Relaxed structures from a DFT study of the reaction O-H* + SnMe4 → O-SnMe3* + CH4 (first ligand exchange) on hydroxylated wurtzite ZnO(0001), with 5.6 bridging OH per nm²

They can include metastable forms and reference structures, such as a clean host or a free molecule. Learned potentials proposed many of the starting structures, and made any amorphous part.

A slab (C3H20O54SnZn48), relaxed in r2SCAN+rVV10 with the first 54 atoms held:
126
Lattice="11.174 0 0 -5.587 9.677 0 0 0 30" pbc="T T F"
H 0.863 1.576 6
H 6.45 1.576 6
H 0.863 4.802 6
H 6.45 4.801 6
H 0.863 8.027 6
H 6.45 8.027 6
O 0.86 1.577 6.964
O 6.447 1.577 6.964
O 3.672 3.197 6.997
O 9.259 3.197 6.997
O 0.86 4.803 6.964
O 6.447 4.803 6.964
O -1.915 6.423 6.997
O 3.672 6.423 6.997
O 0.86 8.028 6.964
O 6.447 8.029 6.964
O -1.915 9.648 6.997
O 3.672 9.649 6.997
Zn 4.475 1.585 7.592
Zn 10.062 1.585 7.592
Zn 1.898 3.19 7.625
Zn 7.486 3.19 7.625
Zn -1.112 4.81 7.592
Zn 4.475 4.81 7.592
Zn -3.689 6.416 7.625
Zn 1.899 6.416 7.625
Zn -1.112 8.036 7.592
Zn 4.475 8.036 7.592
Zn -3.689 9.642 7.625
Zn 1.898 9.642 7.625
O 4.606 1.587 9.586
O 10.193 1.587 9.586
O 1.751 3.179 9.559
O 7.339 3.179 9.559
O -0.981 4.812 9.586
O 4.606 4.812 9.586
O 1.752 6.405 9.559
O 7.339 6.405 9.559
O -0.981 8.038 9.586
O 4.606 8.038 9.586
O -3.836 9.63 9.559
O 1.751 9.63 9.559
Zn 3.638 3.2 10.166
Zn 9.225 3.2 10.166
Zn -1.949 6.425 10.166
Zn 3.638 6.425 10.166
Zn -1.949 9.651 10.166
Zn 3.638 9.651 10.166
Zn 0.864 1.565 10.272
Zn 6.451 1.565 10.272
Zn 0.864 4.791 10.272
Zn 6.451 4.79 10.272
Zn 0.864 8.016 10.272
Zn 6.451 8.016 10.272
O 3.572 3.198 12.125
O 9.165 3.191 12.129
O -2.002 6.418 12.134
O 3.608 6.418 12.116
O -2.009 9.645 12.128
O 3.573 9.639 12.125
O 0.884 1.575 12.231
O 6.471 1.576 12.231
O 0.876 4.795 12.23
O 6.486 4.801 12.232
O 0.876 8.032 12.231
O 6.486 8.026 12.232
Zn 4.551 1.584 12.674
Zn 10.139 1.576 12.674
Zn -1.041 4.801 12.688
Zn 4.568 4.798 12.672
Zn -1.041 8.036 12.688
Zn 4.569 8.039 12.672
Zn 1.8 6.414 12.9
Zn 1.775 3.184 12.962
Zn 7.366 3.184 12.969
Zn 7.372 6.414 12.975
Zn -3.808 9.643 12.969
Zn 1.776 9.644 12.961
O 4.509 1.598 14.593
O 10.097 1.557 14.593
O -1.069 4.789 14.624
O 4.554 4.794 14.595
O -1.07 8.044 14.624
O 4.554 8.038 14.595
O 1.86 6.416 14.883
O 1.77 3.207 14.98
O 7.371 3.172 14.977
O 7.404 6.416 14.989
O 1.771 9.626 14.979
O -3.803 9.659 14.977
Zn 3.697 3.206 15.316
Zn 9.284 3.166 15.337
Zn -1.84 6.416 15.328
Zn 3.752 6.416 15.279
Zn 3.698 9.626 15.316
Zn -1.89 9.667 15.336
Zn 0.698 4.841 15.49
Zn 0.699 7.992 15.483
Zn 0.638 1.579 15.584
Zn 6.225 1.577 15.584
Zn 6.271 4.798 15.579
Zn 6.271 8.034 15.579
O 5.198 0.048 16.729
O -0.389 3.106 16.729
O 5.252 3.214 16.71
O -0.134 6.414 16.683
O 5.276 6.415 16.701
O 5.252 9.617 16.709
H 5 0.189 17.659
H -0.591 2.969 17.658
H 5.104 3.225 17.659
H 5.144 6.411 17.652
H 5.101 9.602 17.658
H 2.973 4.895 17.825
H 2.993 7.929 17.778
H 1.59 3.816 18.108
H 1.631 9.037 18.053
Sn 0.818 6.435 18.422
C 2.139 8.147 18.425
C 2.111 4.703 18.471
H 2.511 8.334 19.435
H 2.472 4.525 19.486
H -1.484 7.143 19.641
C -0.678 6.485 19.964
H -1.084 5.486 20.123
H -0.267 6.855 20.903
